Relaxed structures: amorphous As29Si12Se36S23

A learned potential made each cell by melting and quenching, and DFT then relaxed it at 0 K.

A cell of the glass, with its volume free (As28S22Se35Si12), relaxed in r2SCAN+rVV10:
97
Lattice="14.2423 0 0 0 14.2423 0 0 0 14.2423" pbc="T T T"
Se 1.989 0.602 0.192
Se 9.785 2.853 0.222
Se 2.664 4.645 0.3
As 11.941 7.469 0.365
As 3.391 8.809 0.395
Se 13.157 2.253 0.639
Si 11.708 4.013 0.572
S 5.666 9.072 0.55
As 5.442 13.245 0.667
Se 8.326 6.799 0.765
As 0.321 13.323 1.082
As 6.023 7.019 1.461
Se 6.502 1.001 1.623
Si 10.51 11.25 1.733
Se 9.548 13.309 1.673
As 2.182 11.774 1.9
As 3.44 13.926 1.927
Se 13.099 6.72 2.341
Se 12.759 11.022 2.256
Se 11.337 5.163 2.531
Se 5.913 11.959 2.826
Se 9.421 9.76 3.05
Se 4.913 4.419 3.186
S 6.173 7.863 3.573
As 6.489 14.072 3.758
As 8.978 13.669 3.993
Se 9.132 1.797 4.092
As 11.504 2.213 4.294
S 1.143 14.156 4.259
Si 5.378 6.175 4.583
As 10.609 10.876 4.85
As 6.056 3.224 4.966
As 3.601 10.699 5.344
S 0.247 2.928 5.437
Se 10.106 7.271 5.409
As 11.924 8.845 5.437
S 12.079 0.327 5.487
S 3.491 6.712 5.472
Si 14.125 0.838 5.708
Se 6.966 5.273 5.939
S 1.377 10.987 5.937
Si 1.812 13.061 5.984
Se 10.982 3.706 6.114
Se 4.076 12.957 6.121
Se 4.137 2.89 6.381
Se 8.776 10.751 6.358
S 13.733 5.968 6.655
Si 13.131 3.907 6.791
Se 4.815 9.726 7.228
As 4.043 7.466 7.539
S 0.728 14.172 7.455
As 10.446 6.96 7.77
As 11.88 9.025 7.903
As 11.74 12.557 8.108
As 5.589 2.424 8.236
Se 1.816 8.204 8.18
As 10.091 10.697 8.324
Si 0.789 6.204 8.359
Se 8.298 7.801 8.53
S 10.299 0.017 8.58
S 2.032 4.489 8.621
Se 13.007 2.855 8.807
S 6.944 11.523 9.208
Se 3.806 1.203 9.259
Se 5.555 4.583 9.429
Si 0.373 4.032 9.919
S 13.885 6.057 10.157
S 12.191 12.282 10.339
As 5.268 10.58 10.45
S 9.128 4.886 10.535
Se 3.549 12.294 10.534
S 7.693 1.892 10.576
Si 8.528 6.929 10.615
Si 10.772 13.868 10.623
As 5.196 14.019 10.604
Si 7.229 3.959 10.834
As 8.421 11.285 10.952
Se 11.617 1.517 11.557
S 6.691 7.296 11.623
Se 0.909 2.858 11.745
S 9.052 13.352 11.771
S 9.887 7.999 11.851
As 2.893 4.245 12.209
Se 6.496 11.258 12.439
Se 3.305 7.827 12.469
Se 4.83 0.897 12.764
As 7.164 1.762 12.809
S 6.624 3.976 12.883
As 1.602 6.181 13.036
Se 12.361 5.5 13.227
As 8.014 8.397 13.183
Se 13.89 12.318 13.205
S 13.562 8.789 13.635
As 11.303 1.009 13.926
S 10.603 10.694 13.905
Se 3.004 11.08 13.994
Si 12.734 10.656 14.232

A cell of the glass, with its volume free (As30S24Se37Si12), relaxed in r2SCAN+rVV10:
103
Lattice="14.32 0 0 0 14.32 0 0 0 14.32" pbc="T T T"
As 10.166 4.455 0.017
S 9.272 9.253 0.154
As 0.129 1.6 0.558
Si 9.432 7.182 0.67
As 7.15 2.759 0.922
S 11.329 6.233 0.889
Se 10.811 12.362 0.951
Se 7.819 0.391 1.095
Se 5.883 9.683 1.317
S 12.24 1.49 1.36
Si 12.656 11.071 1.35
Si 3.834 2.43 1.701
S 3.865 6.16 1.871
Si 8.063 9.24 1.944
S 3.704 0.26 1.995
Se 9.012 3.747 2.106
Si 12.056 13.871 2.15
Se 14.022 12.717 2.211
S 8.343 7.214 2.504
As 2.898 8.083 2.515
S 5.739 2.981 2.654
Se 0.735 6.979 2.802
Se 12.049 9.424 2.841
S 5.163 10.887 3.061
Se 2.278 3.007 3.32
S 8.761 10.7 3.324
Si 14.007 8.705 3.815
Si 2.928 0.881 3.857
Se 11.085 14.056 4.241
S 0.933 10.356 4.305
As 11.115 2.141 4.489
Se 8.606 1.904 4.726
Si 5.05 9.662 4.799
Se 1.59 13.592 4.763
Se 3.55 7.957 4.881
Si 8.546 9.741 5.229
Se 6.811 8.294 5.291
Se 9.944 5.195 5.431
As 7.779 4.112 5.507
As 6.822 12.623 5.499
Se 4.428 1.042 5.555
S 13.529 8.075 5.805
S 10.305 8.696 5.808
Si 14.235 10.074 6.182
Se 4.743 11.448 6.209
S 12.724 11.57 6.293
As 13.612 0.619 6.478
S 8.399 11.381 6.549
As 2.523 0.202 6.831
S 1.072 2.006 6.789
Se 11.87 2.372 6.761
As 9.485 6.97 7.022
As 8.697 1.089 7.135
S 6.881 14.086 7.276
Se 7.633 3.206 7.764
As 5.189 5.683 7.799
As 3.896 3.522 7.969
Se 1.238 10.195 8.01
As 11.61 6.417 8.266
As 2.914 6.796 8.288
Se 1.828 4.665 8.571
As 12.78 11.909 8.562
S 10.66 12.758 8.596
Se 14 14.003 8.658
Se 12.059 8.709 9.008
Se 5.942 9.562 9.067
As 0.099 8.364 9.312
Se 5.081 13.283 9.72
S 6.241 5.905 9.785
As 6.192 1.082 9.947
Se 10.106 5.655 9.94
S 2.541 1.411 10.211
Se 13.148 3.142 10.171
As 4.336 2.794 10.311
Si 5.416 7.78 10.376
Se 9.322 9.758 10.525
Se 3.175 7.483 10.571
As 9.905 12.11 10.619
As 9.709 2.067 10.733
Se 1.701 12.331 10.976
Si 3.333 13.909 10.994
As 7.043 10.349 11.079
As 11.259 3.986 11.323
S 0.234 9.45 11.284
Se 7.849 3.315 11.654
Se 0.003 6.178 11.712
As 0.55 3.856 11.794
Se 12.026 12.02 11.763
As 12.474 9.691 12.22
Se 6.378 8.382 12.346
As 6.506 1.469 12.367
S 10.21 0.953 12.636
Se 0.049 0.378 12.826
As 8.263 14.156 13.117
Se 3.852 13.91 13.191
As 1.626 12.914 13.345
S 8.589 5.902 13.525
S 2.456 8.367 13.786
Se 13.755 3.725 13.946
Se 3.576 3.182 13.994
As 3.313 6.196 13.959
As 0.888 6.777 14.003
S 13.782 10.253 14.051

A cell of the glass, with its volume free (As28S22Se35Si12), relaxed in r2SCAN+rVV10:
97
Lattice="14.1626 0 0 0 14.1626 0 0 0 14.1626" pbc="T T T"
Se 5.443 0.275 0.056
Se 1.537 5.242 0.312
As 3.851 5.776 0.323
Se 0.545 1.527 0.393
Se 7.098 6.48 0.835
Se 4.621 3.683 1.299
S 8.562 12.966 1.42
As 7.001 4.129 1.554
S 10.454 4.194 1.67
As 1.873 14.078 1.666
As 10.747 6.418 1.907
S 13.055 6.679 2.174
Se 0.086 12.642 2.449
Se 5.353 11.92 2.526
Si 7.115 13.313 2.93
Si 6.956 7.23 2.981
S 6.623 1.23 3.156
Se 4.719 7.616 3.36
Se 8.195 9.073 3.437
Se 2.264 1.385 3.563
Se 1.928 5.497 3.584
Se 10.32 1.355 3.668
Se 13.203 3.294 3.7
Si 13.807 5.482 3.732
As 10.816 3.689 3.88
S 7.805 5.808 4.319
As 13.716 13.767 4.491
Se 12.953 10.017 4.623
As 4.158 11.558 4.611
As 8.176 1.28 4.837
Se 8.167 13.03 4.936
As 11.851 12.162 5.002
S 10.714 7.141 5.242
S 4.957 3.929 5.332
As 8.514 7.691 5.449
Si 2.612 0.194 5.487
Si 4.586 8.32 5.54
Si 1.689 6.536 5.614
Se 13.601 6.435 5.843
Se 2.349 8.714 5.766
S 4.517 13.435 5.815
S 1.146 12.88 5.866
Si 11.469 8.989 6.005
Se 5.627 10.281 6.061
S 9.75 10.27 6.276
Se 2.498 1.876 7.008
As 4.898 2.334 6.971
Si 4.46 5.195 6.964
S 5.515 7.05 7.002
Se 8.788 3.632 7.343
S 2.376 5.453 7.298
Se 12.155 12.625 7.343
Se 12.341 3.076 7.379
As 10.338 1.905 7.927
Se 12.178 8.901 8.17
As 9.664 5.635 8.286
As 10.724 10.864 8.256
S 5.021 3.95 8.59
As 12.11 5.061 8.61
Se 7.673 8.833 9.267
S 6.093 12.145 9.686
As 3.897 12.525 10.031
Se 1.191 3.173 10.054
Se 3.949 0.755 10.307
Se 1.518 9.682 10.333
As 5.72 9.918 10.263
As 10.448 2.087 10.413
S 12.315 0.789 10.508
Se 9.385 5.28 10.659
S 12.712 11.587 10.692
Se 4.077 6.999 10.784
As 1.568 0.955 10.864
As 11.548 4.192 10.889
S 9.423 12.94 10.852
Se 7.085 1.194 11.027
Se 0.529 6.218 11.242
Si 11.468 13.193 11.36
As 8.105 8.148 11.545
Se 10.192 9.357 11.513
Si 2.073 7.822 11.553
As 4.258 5.045 12.096
As 1.863 4.262 12.169
S 4.02 11.67 12.2
S 6.607 9.693 12.319
Si 2.177 10.626 12.318
As 8.753 0.28 12.461
As 5.811 2.201 12.799
Si 13.082 11.447 12.811
As 2.338 1.847 13.069
S 0.917 12.15 13.124
S 11.748 12.959 13.489
Se 7.831 3.245 13.636
Se 2.333 8.776 13.636
Se 10.89 6.734 13.697
S 12.963 9.548 13.707
As 7.198 12.879 13.716
As 10.703 9.123 13.831

A cell of the glass, with its volume free (As30S24Se37Si12), relaxed in r2SCAN+rVV10:
103
Lattice="14.3234 0 0 0 14.3234 0 0 0 14.3234" pbc="T T T"
Si 5.527 0.854 0.148
As 6.397 10.736 0.162
Se 11.584 6.137 0.277
As 12.526 13.913 0.411
As 8.305 7.433 0.453
As 8.663 11.713 0.846
S 6.358 2.681 0.861
S 10.141 9.982 1.058
Si 2.517 8.622 1.284
S 3.196 6.587 1.449
Se 6.519 8.739 1.467
As 13.143 11.698 1.527
S 1.082 12.03 1.455
Se 13.236 1.311 1.929
Se 5.718 13.858 2.016
S 0.173 4.734 2.172
S 0.581 8.355 2.204
Si 10.816 5.928 2.439
Si 1.396 6.415 2.613
Se 8.606 6.367 2.621
Se 3.729 10.047 2.632
Se 8.971 1.093 2.9
As 6.604 1.629 2.878
As 1.981 0.287 3.016
Se 11.186 3.834 3.232
As 1.766 11.199 3.472
Se 12.139 7.134 3.85
As 8.599 13.226 3.822
Se 2.959 2.3 3.86
As 13.835 0.226 3.967
S 10.855 13.016 3.98
As 13.19 4.901 4.109
S 2.953 13.048 4.249
S 9.472 10.08 4.413
Se 1.75 5.915 4.807
Se 13.016 10.617 4.954
As 13.138 2.088 5.23
Se 5.682 5.343 5.383
Se 5.548 9.137 5.373
As 4.638 1.707 5.475
As 10.838 11.443 5.623
As 2.172 8.047 5.852
As 8.895 8.435 5.868
S 8.221 2.833 6.095
Se 7.976 13.599 6.156
Si 5.29 7.235 6.604
As 4.165 3.894 6.658
As 9.498 1.049 6.789
Se 10.58 5.288 6.871
Si 14.019 10.213 6.991
S 1.391 11.533 7.145
Se 3.322 0.729 7.244
Se 0.184 8.003 7.205
As 7.145 9.576 7.165
S 12.904 13.824 7.315
As 14.063 1.465 7.417
S 3.381 7.177 7.552
Se 10.504 8.986 7.567
As 8.395 4.384 7.671
S 6.698 7.566 8.175
Si 10.762 6.898 8.44
Si 14.243 12.541 8.355
S 5.426 3.442 8.486
Se 12.496 2.884 8.578
As 5.261 1.139 8.655
S 12.951 10.867 8.726
Se 8.757 0.903 9.057
Se 1.612 3.567 9.631
S 12.549 7.101 9.578
As 9.369 3.145 9.672
Se 6.202 12.4 9.932
Se 9.253 6.634 10.14
Se 0.855 13.636 10.088
Se 3.841 9.455 10.288
S 4.163 1.073 10.633
As 13.379 2.285 10.787
Se 1.777 6.817 11.012
Se 7.47 3.456 11.147
S 11.775 0.623 11.167
As 11.21 7.23 11.439
Si 5.147 10.947 11.374
Si 2.169 4.595 11.466
Se 10.444 9.549 11.543
As 13.176 13.247 11.483
Si 5.246 13.777 11.493
Se 12.251 4.252 11.749
As 3.61 7.867 12.127
S 4.156 4.364 12.301
S 6.625 9.824 12.448
S 4.004 12.367 12.513
As 8.8 4.711 12.699
S 6.755 0.138 12.872
Se 9.734 12.454 13.136
Se 0.144 14.08 13.337
Se 1.035 3.88 13.359
Se 2.408 9.49 13.526
Si 10.971 10.554 13.501
Se 6.887 5.822 13.674
S 13.076 10.643 13.796
Se 3.327 1.088 13.936
As 11.858 3.74 14.112
Se 9.582 2.973 14.209
As 3.253 3.566 14.214

A cell of the glass, with its volume free (As28S22Se35Si12), relaxed in r2SCAN+rVV10:
97
Lattice="14.1843 0 0 0 14.1843 0 0 0 14.1843" pbc="T T T"
Se 4.323 1.74 0.312
Se 9.419 0.298 0.533
Si 3.1 14.041 0.558
Se 3.919 8.053 0.997
Si 10.864 12.772 1.022
As 1.546 5.046 1.277
As 5.987 6.809 1.337
Se 13.758 6.459 1.511
Se 8.681 3.788 2.137
S 9.887 11.297 2.169
S 12.621 13.067 2.218
Se 10.296 6.992 2.403
Se 4.848 5.042 2.499
Se 12.298 3.001 2.644
As 2.976 6.552 2.631
Se 3.069 13.834 2.826
Se 6.527 0.768 2.946
Se 5.855 11.069 2.926
As 3.433 11.432 3.015
As 0.424 2.545 3.21
As 11.977 11.228 3.409
Si 9.246 5.4 3.644
As 8.767 8.507 3.583
As 1.187 9.293 3.602
Si 8.067 2.256 3.723
As 13.201 5.673 3.72
S 3.567 2.697 4.397
S 0.856 4.473 4.369
Se 9.793 1.009 4.483
Se 7.631 6.612 4.641
Se 0.44 11.21 4.625
Si 5.471 1.746 4.694
Si 11.231 2.765 4.711
S 13.769 7.858 4.753
As 13.737 0.879 4.92
Se 3.229 8.944 4.97
S 10.276 9.088 5.132
S 6.93 3.188 5.291
S 10.288 4.575 5.346
As 5.938 11.538 5.274
S 11.388 12.224 5.413
As 3.414 11.326 5.49
As 9.4 11.165 5.551
S 6.606 9.506 6.118
Si 3.079 1.673 6.213
S 12.638 2.376 6.246
Se 1.38 0.164 6.287
Se 4.937 0.335 6.397
Se 4.799 5.999 6.491
As 0.285 8.281 6.91
Se 1.276 6.181 7.472
Se 3.023 3.266 7.794
As 3.358 7.369 7.844
Se 12.27 7.986 7.906
Se 9.342 11.21 7.955
As 7.257 9.998 8.226
As 8.473 3.32 8.526
As 6.078 5.843 8.533
Se 8.836 0.96 8.585
Se 5.612 11.734 8.611
As 6.133 3.382 9.356
As 6.567 0.663 9.464
As 1.725 2.026 9.453
S 4.308 6.468 9.753
Si 12.976 8.816 9.885
S 13.103 10.944 10.087
S 0.887 8.396 10.298
As 11.517 2.897 10.529
S 1.611 4.022 10.463
Se 3.481 0.9 10.767
Se 13.143 1.171 10.751
Se 7.976 3.949 10.794
S 2.186 11.868 10.82
As 10.814 6.24 10.863
S 7.836 7.621 10.851
Se 12.804 4.916 11.02
Si 0.698 10.365 11.11
As 5.695 11.78 11.062
S 7.898 11.229 11.374
S 11.668 8.269 11.452
Se 6.847 0.578 11.694
S 5.072 9.628 11.665
Si 7.145 9.329 11.942
As 4.04 2.687 12.271
As 10.083 14.112 12.399
As 1.674 3.37 12.617
As 11.803 1.716 12.68
Si 8.049 6.861 12.846
Si 1.995 12.103 12.956
Se 10.021 5.765 13.102
Se 11.544 12.279 13.094
Se 2.271 5.622 13.287
Se 0.715 10.276 13.397
Se 6.325 5.528 13.491
Se 1.064 14.042 13.705
S 7.853 8.754 13.88
S 3.899 12.218 13.914

A cell of the glass, with its volume free (As30S24Se37Si12), relaxed in r2SCAN+rVV10:
103
Lattice="14.614 0 0 0 14.614 0 0 0 14.614" pbc="T T T"
As 2.548 0.635 0.1
As 9.581 9.801 0.411
Se 11.505 11.224 0.497
Se 2.788 2.929 0.709
S 14.282 13.07 0.812
Se 6.301 2.655 1.097
Se 3.301 12.039 1.22
Si 14.157 5.782 1.268
As 4.476 14.165 1.281
S 12.484 4.472 1.389
Se 8.388 12.969 1.742
As 10.768 13.171 1.744
S 13.929 7.861 1.765
Se 10.581 8.13 1.87
As 8.758 6.595 2.076
Se 6.551 9.437 2.057
Se 2.843 8.761 2.328
As 1.225 12.431 2.365
As 8.614 10.641 2.487
Se 1.173 5.278 2.826
Si 1.021 7.538 3.001
Se 1.637 0.133 3.113
Se 10.229 1.565 3.102
As 8.74 3.508 3.06
Se 5.85 5.892 3.209
S 3.817 0.137 3.346
As 7.266 7.748 3.705
Se 9.993 5.403 3.783
As 10.909 12.658 4.236
Se 12.226 10.685 4.307
Si 2.705 9.448 4.499
Se 6.222 12.162 4.528
S 7.355 3.04 4.828
Se 12.711 14.254 4.781
As 4.113 5.975 4.978
S 2.572 11.535 4.958
As 11.612 1.698 5.055
Se 0.854 8.314 5.153
As 7.99 0.962 5.264
Se 3.793 3.612 5.275
S 4.507 9.055 5.6
Si 4.534 11.183 5.691
Se 12.979 6.149 6.032
S 10.11 8.33 6.05
As 11.427 10.155 6.551
Si 6.44 13.014 6.628
Se 6.181 0.646 6.874
Se 9.816 1.432 6.9
Se 5.372 6.159 7.014
Si 11.039 6.692 7.031
S 9.607 5.074 7.06
S 8.435 12.456 7.184
S 13.586 3.047 7.35
Se 14.294 11.616 7.296
As 4.786 3.861 7.456
S 1.536 5.453 7.479
As 13.577 9.322 7.571
S 4.859 11.99 7.629
As 13.982 5.128 8.177
Se 2.26 1.857 8.348
As 9.001 14.183 8.481
As 2.724 4.175 8.913
Si 0.076 2.177 8.967
S 14.004 0.149 9.08
Si 9.697 5.323 9.163
Se 10.991 13.103 9.175
Se 11.239 6.97 9.319
S 12.906 9.704 9.738
As 13.825 11.771 9.694
As 11.972 0.566 9.994
S 7.776 5.816 9.971
S 10.15 3.623 10.374
S 2.161 13.101 10.47
Se 5.754 13.551 10.49
Se 6.705 2.453 10.742
Se 14.455 3.542 10.686
S 4.99 9.959 10.703
As 1.348 10.995 10.659
S 4.558 6.327 10.87
Se 8.511 10.924 10.94
Si 8.211 4.104 11.161
Si 4.735 8.187 11.843
Si 7.447 12.752 11.829
Si 6.664 10.152 12.046
As 3.832 13.123 11.997
S 12.273 14.393 12.1
S 8.788 14.336 12.255
As 14.316 0.656 12.456
Se 3.499 0.857 12.481
As 3.051 5.884 12.587
Se 14.534 11.128 12.644
As 6.991 1.105 12.699
Se 2.755 8.258 12.974
S 6.572 8.268 12.984
Se 8.223 4.719 13.351
S 6.505 11.752 13.481
As 0.831 13.191 13.515
Se 0.001 5.546 13.679
As 12.9 3.805 13.834
As 4.735 3.441 14.06
As 8.284 2.53 14.333
Se 13.881 1.735 14.585
Se 4.437 5.774 14.571
